Relaxed structures: Cmc21 K2Se3(100) on F-43m InP(110)

1 cell of K2Se3(100) on 3 of InP(110), with [001] along [1-1-2]; the film is strained by −1.6% and −4.9% in the plane and +2.0% along its normal. The learned potential PET-MAD placed the film on the substrate, for up to three pairs of terminations. DFT then relaxed up to 6 Å on each side of the interface, with the rest of the substrate held and the rest of the film rigid, and the same atoms of each slab alone.

The interface (33 In, 24 K, 33 P and 36 Se atoms), relaxed in r2SCAN+rVV10:
126
Lattice="4.162 5.886 0 -8.3241 5.886 0 0 0 60.48" pbc="T T F"
P -2.083 4.235 7.364
P 2.079 4.235 7.364
P -2.083 10.121 7.364
In -4.165 5.468 8.025
In -0.003 5.468 8.025
In -4.165 11.354 8.025
In -2.078 2.93 9.584
In -6.24 8.816 9.584
In -2.078 8.816 9.584
P 0.002 1.466 9.684
P -4.16 7.352 9.684
P 0.002 7.352 9.684
P -2.08 4.383 11.718
P 2.082 4.383 11.718
P -2.08 10.269 11.718
In -4.16 5.865 11.778
In 0.002 5.865 11.778
In -4.16 11.752 11.778
P 0 1.472 13.824
In -2.081 2.943 13.824
In 2.081 2.943 13.824
P -4.162 7.357 13.824
P 0 7.357 13.824
In -2.081 8.829 13.824
In 0 0 15.905
P -6.243 4.414 15.905
P -2.081 4.415 15.905
P 2.081 4.415 15.905
In -4.162 5.886 15.905
In 0 5.886 15.905
P 0 1.472 17.986
In -2.081 2.943 17.986
In 2.081 2.943 17.986
P -4.162 7.357 17.986
P 0 7.357 17.986
In -2.081 8.829 17.986
In 0 0 20.067
P -6.243 4.414 20.067
P -2.081 4.415 20.067
P 2.081 4.415 20.067
In -4.162 5.886 20.067
In 0 5.886 20.067
P 0 1.472 22.148
In -2.081 2.943 22.148
In 2.081 2.943 22.148
P -4.162 7.357 22.148
P 0 7.357 22.148
In -2.081 8.829 22.148
P -6.246 4.45 24.178
In -4.148 5.895 24.242
In 0.009 5.856 24.197
In 4.132 5.887 24.205
P -2.086 4.39 24.276
P 2.081 4.374 24.263
In -2.064 8.847 26.223
P -0.021 1.469 26.274
P -4.158 7.37 26.337
P 0.007 7.36 26.276
In 2.066 2.935 26.4
In -2.089 2.973 26.436
In -0.014 5.535 27.994
In -4.215 11.522 28.139
P -6.113 4.429 28.298
In -3.813 6.009 28.482
P 2.051 4.243 28.604
P -2.036 4.229 28.689
Se -2.383 8.449 29.6
Se 0.119 1.389 30.201
Se -3.449 5.986 31.498
K -5.64 8.642 31.475
K -1.464 3.429 31.947
K -6.415 4.722 31.883
Se 3.072 6.038 31.879
K -0.473 7.129 31.899
Se -3.408 7.526 33.367
Se 0.179 0.817 33.76
Se -4.07 3.769 33.843
Se 0.851 4.725 33.809
Se 0.394 3.265 35.682
K -1.961 5.468 35.679
K -5.544 6.075 35.682
K 1.773 7.263 35.679
Se -1.105 8.709 35.683
K -4.8 9.966 35.682
Se -4.019 3.649 37.557
Se 0.724 4.723 37.556
Se 0.134 0.714 37.695
Se -3.433 7.663 37.693
K -1.382 3.132 39.572
Se 3.057 5.766 39.573
Se -3.768 6.208 39.572
K -0.638 7.023 39.572
K -6.123 8.411 39.569
K -2.389 10.206 39.569
Se 0.143 0.706 41.447
Se -3.438 7.666 41.446
Se -4.028 3.657 41.585
Se 0.729 4.72 41.583
Se 0.394 3.265 43.461
K -1.961 5.468 43.459
K -5.544 6.075 43.462
K 1.773 7.263 43.459
Se -1.105 8.709 43.463
K -4.8 9.966 43.461
Se -4.019 3.649 45.337
Se 0.724 4.723 45.335
Se 0.134 0.714 45.475
Se -3.433 7.663 45.473
K -6.123 8.411 47.348
K -2.389 10.206 47.348
K -1.382 3.132 47.351
Se 3.057 5.766 47.352
Se -3.768 6.208 47.351
K -0.638 7.023 47.351
Se 0.105 0.774 49.228
Se -3.347 7.643 49.229
Se -3.971 3.692 49.377
Se 0.762 4.759 49.375
K -5.596 6.239 51.076
K -4.625 9.969 51.088
Se 0.581 3.279 51.247
Se -1.134 8.925 51.259
K -1.762 5.535 51.484
K 1.761 7.45 51.5
Se -4.309 4.097 53.111
Se 1.227 4.56 53.109

The strained slab of Cmc21 K2Se3(100) alone (24 K and 36 Se atoms), relaxed in r2SCAN+rVV10:
60
Lattice="4.162 5.886 0 -8.3241 5.886 0 0 0 38.4" pbc="T T F"
Se -0.1 1.113 7.636
Se -3.008 7.584 7.638
K -5.928 8.507 9.227
K -2.414 10.436 9.235
Se 3.028 6 9.492
Se -3.6 6.27 9.492
K -1.417 3.31 9.636
K -0.492 7.071 9.628
Se 0.213 0.782 11.355
Se -3.422 7.761 11.358
Se -4.045 3.759 11.501
Se 0.815 4.755 11.497
Se 0.387 3.3 13.366
K -1.969 5.503 13.364
K -5.552 6.11 13.367
K 1.765 7.298 13.364
Se -1.113 8.744 13.368
K -4.807 10.001 13.366
Se -4.027 3.684 15.242
Se 0.716 4.758 15.24
Se 0.126 0.749 15.38
Se -3.441 7.698 15.378
K -1.39 3.167 17.256
Se 3.049 5.801 17.257
Se -3.775 6.242 17.256
K -0.645 7.058 17.256
K -6.131 8.446 17.253
K -2.397 10.241 17.253
Se 0.135 0.741 19.132
Se -3.446 7.701 19.13
Se -4.036 3.692 19.269
Se 0.721 4.755 19.268
Se 0.387 3.3 21.146
K -1.969 5.503 21.143
K -5.552 6.11 21.146
K 1.765 7.298 21.143
Se -1.113 8.744 21.147
K -4.807 10.001 21.146
Se -4.027 3.684 23.021
Se 0.716 4.758 23.02
Se 0.126 0.749 23.159
Se -3.441 7.698 23.157
K -1.39 3.167 25.036
Se 3.049 5.801 25.037
Se -3.775 6.242 25.036
K -0.645 7.058 25.035
K -6.131 8.446 25.033
K -2.397 10.241 25.033
Se 0.097 0.809 26.912
Se -3.355 7.678 26.914
Se -3.979 3.726 27.061
Se 0.754 4.794 27.06
K -5.604 6.274 28.761
K -4.633 10.004 28.773
Se 0.573 3.314 28.931
Se -1.142 8.959 28.944
K -1.77 5.569 29.168
K 1.754 7.485 29.184
Se -4.317 4.132 30.795
Se 1.219 4.595 30.793
